Relaxed crystal structures

ScSBr (P3m1), relaxed in r2SCAN+rVV10:
{"group": "P3m1", "cell": {"a": 3.762, "c": 6.089}, "sites": [["Sc", "1a", 0, 0, 0], ["S", "1b", "1/3", "2/3", 0.198], ["Br", "1c", "2/3", "1/3", 0.7132]]}

Mg4S3Br2 (P-3m1), relaxed in r2SCAN+rVV10:
{"group": "P-3m1", "cell": {"a": 3.71, "c": 15.3}, "sites": [["S", "1a", 0, 0, 0], ["Mg", "2d", "1/3", "2/3", 0.0973], ["S", "2d", "2/3", "1/3", 0.1948], ["Mg", "2c", 0, 0, 0.2923], ["Br", "2d", "1/3", "2/3", 0.3928]]}

Ca3S2Br2 (R-3m), relaxed in vdW-DF-cx:
{"group": "R-3m", "cell": {"a": 4.054, "c": 38.927}, "sites": [["Ca", "3a", 0, 0, 0], ["S", "6c", 0, 0, 0.3747], ["Ca", "6c", 0, 0, 0.7496], ["Br", "6c", 0, 0, 0.1249]]}

LuSBr (P4/nmm), relaxed in r2SCAN+rVV10:
{"group": "P4/nmm", "origin": 2, "cell": {"a": 3.814, "c": 11.073}, "sites": [["Lu", "2c", 0.25, 0.25, 0.149], ["S", "2c", 0.25, 0.25, 0.8911], ["Br", "2c", 0.25, 0.25, 0.3739]]}

Ca3S2Br2 (I4/mmm), relaxed in vdW-DF-cx:
{"group": "I4/mmm", "cell": {"a": 5.621, "c": 12.028}, "sites": [["Ca", "2a", 0, 0, 0], ["Ca", "4d", 0, 0.5, 0.25], ["S", "4e", 0, 0, 0.2287], ["Br", "4c", 0, 0.5, 0]]}

Ca2SBr2 (P63/mmc), relaxed in r2SCAN+rVV10:
{"group": "P6_3/mmc", "cell": {"a": 4.061, "c": 19.711}, "sites": [["S", "2b", 0, 0, 0.25], ["Ca", "4f", "1/3", "2/3", 0.1634], ["Br", "4f", "2/3", "1/3", 0.0808]]}

Tl4SBr2 (P4mm), relaxed in r2SCAN+rVV10:
{"group": "P4mm", "cell": {"a": 4.021, "c": 13.464}, "sites": [["S", "1a", 0, 0, 0], ["Tl", "1b", 0.5, 0.5, 0.0699], ["Tl", "1a", 0, 0, 0.2365], ["Tl", "1a", 0, 0, 0.7949], ["Tl", "1a", 0, 0, 0.5224], ["Br", "1b", 0.5, 0.5, 0.3718], ["Br", "1b", 0.5, 0.5, 0.6588]]}

Tl5S2Br (P3m1), relaxed in r2SCAN+rVV10:
{"group": "P3m1", "cell": {"a": 4.173, "c": 16.55}, "sites": [["Tl", "1b", "1/3", "2/3", 0], ["S", "1a", 0, 0, 0.0945], ["Tl", "1c", "2/3", "1/3", 0.1994], ["Tl", "1b", "1/3", "2/3", 0.3568], ["S", "1a", 0, 0, 0.4498], ["Tl", "1c", "2/3", "1/3", 0.557], ["Br", "1b", "1/3", "2/3", 0.7234], ["Tl", "1a", 0, 0, 0.8354]]}

Ca5S4Br2 (P-3m1), relaxed in r2SCAN+rVV10:
{"group": "P-3m1", "cell": {"a": 4.015, "c": 19.888}, "sites": [["Ca", "1a", 0, 0, 0], ["S", "2d", "1/3", "2/3", 0.0824], ["Ca", "2d", "2/3", "1/3", 0.1646], ["S", "2c", 0, 0, 0.2505], ["Ca", "2d", "2/3", "1/3", 0.3366], ["Br", "2d", "1/3", "2/3", 0.4197]]}

NaNbS3 (R-3), relaxed in r2SCAN+rVV10:
{"group": "R-3", "cell": {"a": 6.416, "c": 18.782}, "sites": [["Na", "6c", 0, 0, 0.3574], ["Nb", "6c", 0, 0, 0.1501], ["S", "18f", 0.322, 0.0467, 0.2427]]}
